Relaxed surfaces of Hf2ON2 (P-3c1)

Miller indices refer to the conventional cell with roughly a = 5.4 Å, c = 14.5 Å. A slab's termination, or an adsorbate's site, needn't be the most stable one. Unless it was free, the lattice is the bulk crystal's, which may come from another functional.

A (01-12) slab (36 Hf, 36 N and 18 O atoms), relaxed in r2SCAN:
90
Lattice="5.4612 0 0 0 17.3918 0 0 0 25.3734" pbc="T T F"
N 0.922 2.055 7.588
N 0.739 7.755 7.638
N 1.809 10.751 7.588
N 1.991 16.451 7.638
O 1.897 4.966 7.685
O 0.833 13.662 7.685
Hf 2.593 1.079 7.991
Hf 0.19 3.858 8.006
Hf 2.468 6.933 8.007
Hf 0.138 9.775 7.991
Hf 2.54 12.554 8.006
Hf 0.263 15.629 8.007
N 3.884 2.704 8.619
N 4.307 11.4 8.619
O 4.303 5.595 8.661
N 3.743 8.428 8.722
O 3.888 14.291 8.661
N 4.449 17.124 8.722
Hf 5.41 1.362 9.537
Hf 2.841 4.2 9.522
Hf 5.288 7.232 9.468
Hf 2.782 10.058 9.537
Hf 5.351 12.896 9.522
Hf 2.904 15.928 9.468
N 1.963 0.665 9.913
N 0.832 3.638 9.909
O 1.872 6.515 9.915
N 0.768 9.361 9.913
N 1.898 12.334 9.909
O 0.858 15.211 9.915
N 3.578 4.596 11.433
N 4.613 13.292 11.433
N 4.664 1.595 11.506
O 4.616 7.465 11.507
N 3.528 10.29 11.506
O 3.576 16.161 11.507
Hf 2.744 0.861 11.794
Hf 0.007 3.758 11.804
Hf 5.448 9.557 11.794
Hf 2.724 12.454 11.804
Hf 2.706 6.487 11.93
Hf 0.025 15.183 11.93
N 1.654 2.373 12.715
N 1.077 5.343 12.658
O 1.577 8.206 12.687
N 1.077 11.069 12.715
N 1.654 14.039 12.658
O 1.154 16.902 12.687
Hf 0.025 1.23 13.443
Hf 2.706 9.926 13.443
Hf 2.724 3.959 13.569
Hf 5.448 6.856 13.58
Hf 0.007 12.655 13.569
Hf 2.744 15.552 13.58
O 3.576 0.252 13.867
N 4.613 3.12 13.941
N 3.528 6.122 13.868
O 4.616 8.948 13.867
N 3.578 11.816 13.941
N 4.664 14.818 13.868
O 0.858 1.202 15.459
N 1.898 4.079 15.464
N 0.768 7.052 15.46
O 1.872 9.898 15.459
N 0.832 12.775 15.464
N 1.963 15.748 15.46
Hf 2.782 6.355 15.837
Hf 5.41 15.051 15.837
Hf 2.904 0.485 15.906
Hf 5.351 3.516 15.851
Hf 5.288 9.18 15.906
Hf 2.841 12.212 15.851
O 3.888 2.121 16.712
N 3.743 7.985 16.652
O 4.303 10.817 16.712
N 4.449 16.681 16.652
N 4.307 5.013 16.754
N 3.884 13.709 16.754
Hf 0.263 0.784 17.366
Hf 2.54 3.859 17.367
Hf 0.138 6.638 17.382
Hf 2.468 9.48 17.366
Hf 0.19 12.555 17.367
Hf 2.593 15.334 17.382
O 0.833 2.751 17.688
N 0.739 8.658 17.735
O 1.897 11.446 17.688
N 1.991 17.354 17.735
N 1.809 5.661 17.786
N 0.922 14.357 17.786

A (01-11) slab (36 Hf, 36 N and 18 O atoms), relaxed in r2SCAN:
90
Lattice="5.4612 0 0 -2.7306 15.3418 0 0 0 28.8982" pbc="T T F"
N 0.959 9.217 7.648
O 3.345 11.165 7.784
Hf -0.125 10.819 8.047
N -0.794 14.102 8.336
Hf 2.958 13.155 8.617
Hf -0.164 7.877 8.74
N 3.267 7.558 8.811
N 0.926 1.785 9.029
Hf 2.612 9.585 9.116
O 1.164 11.879 9.083
Hf 2.602 0.774 9.15
N 1.751 14.599 9.512
N -0.771 9.674 9.585
Hf 0.179 3.421 9.916
O 1.832 4.635 9.914
Hf 0.139 13.386 10.102
N 3.857 2.178 10.197
O -1.764 12.47 10.331
Hf 2.687 6.49 10.439
N 0.759 7.313 10.446
Hf -0.049 0.621 10.748
O 4.318 5 10.928
N -0.729 15.236 10.943
N 1.974 10.04 11.106
Hf 2.812 3.441 11.485
Hf 0.073 9.265 11.529
N 0.824 2.704 11.687
N 3.812 7.643 11.884
O 0.86 12.93 12.047
Hf 2.72 11.778 12.077
Hf -0.043 6.295 12.228
O 1.907 5.429 12.477
N -1.097 10.564 12.633
N 4.669 0.329 12.708
Hf 0.014 14.936 12.862
Hf 2.787 8.932 13.111
N 0.849 8.093 13.176
O -1.595 13.35 13.289
N 3.582 3.234 13.413
Hf -0.002 2.293 13.551
Hf -0.023 11.859 13.836
N 1.867 10.993 13.871
N 1.637 0.769 14.11
O -0.799 5.924 14.214
Hf 2.697 4.954 14.36
Hf 2.764 14.762 14.538
O 0.799 13.792 14.684
N 1.094 3.605 14.788
N 3.594 8.723 15.027
Hf 0.023 7.857 15.062
Hf 2.732 2.081 15.347
N 4.61 1.14 15.485
O 1.595 6.365 15.61
N -0.849 11.623 15.722
Hf 2.674 10.784 15.787
Hf -0.014 4.78 16.037
N 3.523 4.045 16.191
N 1.097 9.152 16.265
O -1.907 14.287 16.421
Hf 0.043 13.42 16.67
Hf 2.742 7.937 16.821
O -0.86 6.786 16.851
N 1.649 12.073 17.014
N 1.906 1.67 17.211
Hf -0.081 0.933 17.414
Hf -0.073 10.451 17.37
N 3.487 9.676 17.793
N 0.729 4.479 17.955
O 1.144 14.716 17.97
Hf 2.779 3.753 18.151
N -0.759 12.402 18.453
Hf 2.774 13.226 18.46
O 1.764 7.246 18.567
N 4.335 2.196 18.701
Hf -0.139 6.33 18.796
Hf 2.552 0.953 18.983
O -1.832 15.081 18.985
N 0.771 10.041 19.313
N 3.711 5.117 19.386
Hf 0.129 3.6 19.748
O -1.164 7.837 19.815
Hf 2.849 10.131 19.783
N 1.805 2.589 19.87
N 2.194 12.157 20.087
Hf 0.164 11.839 20.158
Hf 2.503 6.561 20.282
N 0.794 5.613 20.562
Hf 0.125 8.897 20.851
O 2.116 8.551 21.115
N -0.959 10.499 21.25

A (0001) slab (12 Hf, 12 N and 6 O atoms), relaxed in r2SCAN:
30
Lattice="5.4612 0 0 -2.7306 4.7295 0 0 0 28.8235" pbc="T T F"
Hf 0 3.153 7.694
N 3.578 0.035 8.41
N 0.972 1.614 8.41
N 3.642 3.081 8.41
Hf 0 0 9.244
Hf 2.731 1.577 9.573
O 1.628 0.037 10.766
O 4.615 1.391 10.766
O 1.949 3.301 10.766
Hf 0 3.153 11.772
Hf 0 0 12.398
N 0.824 1.738 13.149
N -1.638 3.147 13.149
N 0.814 4.575 13.149
Hf 2.731 1.577 14.016
Hf 0 3.153 14.808
N 1.917 0.155 15.674
N 4.369 1.583 15.674
N 1.906 2.992 15.674
Hf 0 0 16.425
Hf 2.731 1.577 17.052
O 0.782 1.428 18.058
O -1.884 3.338 18.058
O 1.103 4.692 18.058
Hf 0 3.153 19.25
Hf 0 0 19.579
N -0.912 1.648 20.414
N 1.759 3.116 20.414
N -0.847 4.695 20.414
Hf 2.731 1.577 21.129

A (10-10) slab (36 Hf, 36 N and 18 O atoms), relaxed in r2SCAN with the first 30 atoms held:
90
Lattice="5.4612 0 0 0 14.5946 0 0 0 27.941" pbc="T T F"
N 3.54 1.27 12.23
N 1.921 8.567 12.23
Hf 0 2.03 12.375
O 1.608 3.649 12.375
Hf 0 5.268 12.375
Hf 0 9.327 12.375
O 3.853 10.946 12.375
Hf 0 12.565 12.375
N 3.54 6.027 12.52
N 1.921 13.325 12.52
O 4.657 3.649 13.768
O 0.804 10.946 13.768
Hf 2.731 0.386 13.951
Hf 2.731 4.651 13.951
N 1.087 6.027 13.966
Hf 2.731 7.683 13.951
Hf 2.731 11.949 13.951
N 4.375 13.325 13.966
N 0.835 1.27 14.112
N 4.626 8.567 14.112
N 3.565 6.027 15.368
N 1.896 13.325 15.368
N 3.817 1.27 15.513
Hf 0 2.646 15.528
Hf 0 6.912 15.528
N 1.644 8.567 15.513
Hf 0 9.943 15.528
Hf 0 14.209 15.528
O 1.926 3.649 15.711
O 3.535 10.946 15.711
O 3.221 4.461 6.783
O 2.24 11.759 6.783
N 1.62 0.975 7.349
N 3.841 8.273 7.349
Hf 2.885 6.328 7.464
Hf 2.577 13.625 7.464
Hf 2.713 2.709 7.669
Hf 2.748 10.007 7.669
N 0.934 6.394 7.966
N 4.527 13.691 7.966
Hf 0.205 0.729 8.855
Hf 5.257 8.026 8.855
N 4.017 2.075 9.031
N 1.444 9.372 9.031
O 1.629 3.502 9.126
O 3.832 10.799 9.126
Hf 0.155 5.01 9.239
N 3.817 6.111 9.241
Hf 5.306 12.307 9.239
N 1.644 13.408 9.241
N 1.197 1.277 10.746
N 0.87 6.109 10.74
N 4.264 8.574 10.746
N 4.591 13.406 10.74
Hf 2.792 2.747 10.793
Hf 2.669 10.044 10.793
Hf 2.812 6.93 10.889
Hf 2.649 14.227 10.889
O 4.655 3.709 11.139
O 0.807 11.007 11.139
N 0.817 1.306 16.97
Hf 2.752 2.041 17.017
N 4.644 8.603 16.97
Hf 2.71 9.339 17.017
O 4.259 3.63 17.088
Hf 2.655 5.266 17.057
O 1.202 10.927 17.088
Hf 2.806 12.563 17.057
N 0.782 6.08 17.25
N 4.679 13.377 17.25
O 1.788 3.653 18.496
O 3.673 10.95 18.496
N 3.764 6.112 18.598
N 1.698 13.41 18.598
Hf 0.095 0.453 18.799
Hf 5.366 7.75 18.799
N 3.616 1.325 18.877
Hf 5.379 4.756 18.937
N 1.845 8.622 18.877
Hf 0.082 12.053 18.937
Hf 2.663 2.739 20.01
Hf 2.666 6.982 19.995
Hf 2.798 10.037 20.01
Hf 2.795 14.279 19.995
N 0.803 6.179 20.055
N 4.658 13.477 20.055
N 1.405 1.166 20.399
O 4.325 3.766 20.351
N 4.056 8.463 20.399
O 1.137 11.063 20.351
